Relaxed point defects in Ba2Bi2O5 (P21/c)

Each is one defect in a periodic cell, named by the atoms that it adds and removes. Nearby atoms may have rearranged, and its site needn't be the most stable one. Unless it was free, the lattice is the bulk crystal's, which may come from another functional.

One interstitial Ni atom (Ba12Bi12NiO30, charge +2, atomic moments summing to 1.9 μB), loosely relaxed in r2SCAN:
55
Lattice="1.0892 7.5433 -6.0702 8.5047 0 -6.098 -6.3262 -7.5433 -6.0423" pbc="T T T"
Bi 3.323 -0.999 -13.776
Ba 5.177 3.145 -13.786
O 0.195 -3.131 -13.711
Bi 1.534 -4.711 -13.554
Ba -0.308 -0.549 -13.638
O 4.614 0.609 -13.571
O 4.362 -2.185 -12.364
O 2.069 -0.162 -12.142
O 9.547 7.464 -12.095
O -0.263 1.931 -11.974
Ba -2.809 0.576 -11.045
Bi 2.796 -2.886 -10.752
Ba 4.718 0.455 -10.832
Bi 3.006 4.484 -10.713
Ba -0.796 -3.228 -10.633
Bi 0.98 -6.616 -10.508
O 4.028 -4.533 -10.493
O -0.478 -0.661 -10.484
Bi 0.885 0.892 -10.537
O 4.374 2.977 -10.467
Ba 6.638 4.385 -10.522
O 6.968 6.971 -10.459
O 3.984 -1.8 -9.367
O -3.433 -1.824 -9.314
O 3.963 5.764 -9.335
O 1.714 3.849 -9.005
O -0.851 -5.408 -8.859
O 1.544 -3.508 -8.872
O 6.794 1.608 -8.909
O -0.699 1.851 -8.938
Ba -3.256 -4.353 -7.874
Ba -1.561 -0.428 -7.877
Bi 2.337 6.522 -7.878
Bi 2.42 -1.033 -7.806
O -3.82 -6.895 -7.71
Ba 4.156 3.105 -7.712
O 3.711 0.586 -7.532
Bi 0.404 2.856 -7.452
O -0.935 4.422 -7.548
Bi 0.382 -4.648 -7.379
Ba 6.076 -0.591 -7.389
O -0.813 -2.886 -6.916
O 3.421 5.533 -6.367
O 3.466 -2.112 -6.303
O 1.058 -0.188 -6.034
O -1.295 2.011 -5.877
O 6.245 2.004 -5.935
Ni -0.046 -1.644 -5.761
Ba 3.499 0.546 -4.776
Bi 1.832 4.709 -4.798
O -1.328 -0.734 -4.681
O 3.159 3.118 -4.7
Bi -0.167 1.119 -4.366
Ba -2.13 -3.326 -4.304
O 0.489 3.493 -3.278

One interstitial Ni atom (Ba12Bi12NiO30, charge +4), loosely relaxed in r2SCAN:
55
Lattice="1.0892 7.5433 -6.0702 8.5047 0 -6.098 -6.3262 -7.5433 -6.0423" pbc="T T T"
O -0.006 -3.03 -13.678
Bi 3.479 -0.938 -13.725
O 4.809 0.642 -13.699
Ba 5.114 3.191 -13.618
Bi 1.303 -4.588 -13.512
Ba -0.194 -0.485 -13.356
O 7.447 4.357 -13.33
O 4.607 -1.988 -12.278
O -2.847 -2.176 -12.205
O 2.261 0.082 -12.039
O 0.026 2.165 -11.928
Bi 2.878 -2.99 -10.882
Bi 2.85 4.836 -10.784
Ba 4.621 0.558 -10.673
O 7.051 6.944 -10.746
O -0.276 -0.591 -10.615
Ba -0.848 -3.131 -10.462
Bi 1.03 0.998 -10.464
O 4.084 3.206 -10.476
Ba 6.556 4.441 -10.466
Bi 0.848 -6.454 -10.42
Ba -2.588 0.502 -10.252
O 1.656 -4.208 -9.435
O 4.121 -2.335 -9.367
O 3.941 6.097 -9.349
O -3.477 -1.831 -9.189
O 8.956 3.727 -9.063
O 6.635 1.841 -8.951
O -0.573 -5.879 -8.855
O -0.762 1.895 -8.816
O 1.697 4.614 -8.609
O 3.633 0.524 -7.835
Ba -3.142 -4.278 -7.707
O -0.758 -3.068 -7.717
Bi 2.188 -0.943 -7.712
Ba 4.061 3.066 -7.731
Bi 2.589 6.309 -7.73
Ba 5.982 -0.683 -7.477
Bi 0.502 -4.676 -7.443
Bi 0.238 2.759 -7.178
Ba -1.393 -0.646 -7.113
O -3.846 -6.926 -7.038
Ni -5.354 -6.08 -6.473
O 3.273 -2.02 -6.21
O 1.105 0.02 -6.123
O 6.046 2.072 -5.886
O -1.208 1.954 -5.724
O -4.558 -4.797 -5.389
Ba 3.588 0.635 -4.876
Bi 1.737 4.624 -4.562
O 3.077 3.076 -4.421
O -1.485 -0.681 -4.338
Ba -1.992 -3.214 -4.202
Bi -0.206 0.938 -4.143
O -0.029 0.15 -1.108

One interstitial Ni atom (Ba12Bi12NiO30), loosely relaxed in r2SCAN:
55
Lattice="1.0892 7.5433 -6.0702 8.5047 0 -6.098 -6.3262 -7.5433 -6.0423" pbc="T T T"
Bi 3.475 -0.922 -13.79
Ba 5.118 3.187 -13.832
O 4.866 0.61 -13.698
Bi 1.364 -4.602 -13.56
Ba -0.208 -0.539 -13.458
O -2.868 -2.004 -12.258
O 4.512 -2.026 -12.312
O 2.277 -7.267 -12.181
O 2.273 0.112 -12.163
Ni 2.954 -5.508 -11.764
O -0.112 1.993 -11.832
Bi 2.787 -2.808 -10.769
Ba 4.708 0.553 -10.751
O 7.065 6.857 -10.76
O 4.093 -4.514 -10.7
Bi 2.809 4.669 -10.75
O -0.175 -0.756 -10.618
O 4.141 3.078 -10.59
Ba -2.526 0.383 -10.537
Ba 6.501 4.342 -10.528
Bi 0.889 -6.543 -10.428
Ba -0.906 -3.244 -10.396
Bi 1.057 0.925 -10.448
O -3.441 -1.852 -9.27
O 4.001 -1.817 -9.294
O 3.889 5.8 -9.338
O 8.998 3.748 -9.19
O 1.599 -3.721 -9.056
O 1.574 3.74 -9.103
O -0.678 1.664 -8.857
O 6.689 1.686 -8.926
O -0.762 -5.746 -8.845
O 6.309 4.489 -7.778
Ba -3.358 -4.363 -7.741
Bi 2.365 -0.953 -7.72
Ba 4.036 3.184 -7.737
Bi 2.414 6.647 -7.684
O 3.718 0.613 -7.579
O -1.021 4.376 -7.603
O -3.621 -6.924 -7.53
O -1.002 -3.13 -7.511
Bi 0.359 -4.685 -7.4
Ba 6.088 -0.571 -7.439
Bi 0.348 2.828 -7.425
Ba -1.285 -0.602 -7.273
O 3.396 -2.079 -6.267
O 1.122 0.021 -6.048
O -1.242 1.975 -5.803
O 6.052 2.051 -5.829
Ba 3.577 0.533 -4.731
Bi 1.747 4.668 -4.688
O 3.038 3.059 -4.576
O -1.417 -0.715 -4.501
Ba -1.998 -3.231 -4.359
Bi -0.126 0.922 -4.35

One interstitial Ni atom (Ba12Bi12NiO30, charge +1, atomic moments summing to 1 μB), loosely relaxed in r2SCAN:
55
Lattice="1.0892 7.5433 -6.0702 8.5047 0 -6.098 -6.3262 -7.5433 -6.0423" pbc="T T T"
Bi 3.313 -0.959 -13.778
Ba 5.189 3.199 -13.822
O 0.178 -3.14 -13.67
Bi 1.529 -4.718 -13.562
Ba -0.321 -0.556 -13.6
O 4.57 0.683 -13.562
O 4.399 -2.107 -12.377
O -2.898 -1.987 -12.388
O 2.067 -0.169 -12.096
O 9.559 7.473 -12.095
O -0.242 1.926 -11.948
Ba -2.8 0.599 -10.992
Bi 2.839 -2.853 -10.76
Ba 4.704 0.499 -10.816
Bi 2.965 4.576 -10.708
Ba -0.786 -3.225 -10.575
Bi 0.964 -6.613 -10.482
O 4.115 -4.474 -10.547
O -0.478 -0.66 -10.459
Bi 0.888 0.892 -10.5
O 4.335 3.022 -10.467
Ba 6.63 4.35 -10.506
O 6.995 6.93 -10.475
O 3.995 -1.766 -9.359
O -3.469 -1.724 -9.315
O 3.971 5.818 -9.305
O 1.567 -3.623 -8.963
O 1.691 3.876 -9
O -0.807 -5.544 -8.876
O 6.786 1.625 -8.924
O -0.698 1.871 -8.923
Ba -3.248 -4.314 -7.828
Ba -1.602 -0.398 -7.808
Bi 2.332 6.57 -7.832
O -3.815 -6.856 -7.654
Bi 2.408 -0.981 -7.748
Ba 4.141 3.152 -7.725
O 3.699 0.639 -7.542
O -0.925 4.453 -7.542
Bi 0.388 -4.675 -7.401
Ba 6.052 -0.57 -7.358
Bi 0.407 2.882 -7.443
O -0.866 -2.963 -7.137
O 3.52 -2.056 -6.295
Ni 0.05 -1.728 -6.02
O 1.156 -0.129 -5.992
O -1.271 2.005 -5.897
O 6.206 1.99 -5.902
O -1.318 -0.743 -4.81
Ba 3.545 0.588 -4.731
Bi 1.811 4.73 -4.747
O 3.16 3.156 -4.602
Bi -0.154 0.982 -4.442
Ba -2.021 -3.263 -4.338
O 0.542 3.716 -3.108

One interstitial Ni atom (Ba12Bi12NiO30, charge +3, atomic moments summing to 2.8 μB), loosely relaxed in r2SCAN:
55
Lattice="1.0892 7.5433 -6.0702 8.5047 0 -6.098 -6.3262 -7.5433 -6.0423" pbc="T T T"
Bi 3.345 -1.008 -13.767
Ba 5.145 3.121 -13.776
O 0.175 -3.128 -13.722
Ba -0.299 -0.54 -13.622
O 4.656 0.578 -13.594
Bi 1.502 -4.701 -13.518
O 4.392 -2.177 -12.341
O 2.101 -0.131 -12.16
O 9.57 7.503 -12.125
O -0.236 1.959 -11.981
Ba -2.797 0.601 -11.053
Ba 4.759 0.455 -10.862
Bi 2.79 -2.873 -10.753
Ba -0.8 -3.224 -10.656
Bi 2.947 4.54 -10.693
O 4.263 2.986 -10.562
Bi 0.997 -6.625 -10.516
O 4 -4.529 -10.472
O -0.465 -0.654 -10.534
Bi 0.906 0.899 -10.548
Ba 6.578 4.396 -10.526
O 6.984 6.966 -10.501
O 3.96 -1.772 -9.352
O -3.417 -1.87 -9.323
O 3.968 5.749 -9.327
O 1.69 3.785 -9.028
O -0.842 -5.369 -8.856
O 1.531 -3.435 -8.866
O 6.786 1.626 -8.909
O -0.718 1.828 -8.937
Ba -1.539 -0.473 -7.954
Ba -3.245 -4.352 -7.897
Bi 2.334 6.552 -7.872
Bi 2.427 -1.044 -7.836
O -3.813 -6.88 -7.73
Ba 4.122 3.086 -7.729
O 3.74 0.545 -7.487
O -0.975 4.391 -7.518
Bi 0.397 -4.63 -7.374
Ba 6.112 -0.609 -7.418
Bi 0.365 2.829 -7.441
O -0.743 -2.833 -6.867
O 3.416 5.546 -6.365
O 3.345 -2.166 -6.276
O 1.044 -0.184 -5.996
O 6.278 2.02 -5.947
O -1.307 1.973 -5.842
Ni -0.062 -1.578 -5.676
Ba 3.518 0.549 -4.765
O 3.153 3.106 -4.772
Bi 1.856 4.719 -4.843
O -1.199 -0.801 -4.469
Ba -2.134 -3.371 -4.294
Bi -0.136 1.232 -4.289
O 0.455 3.366 -3.373
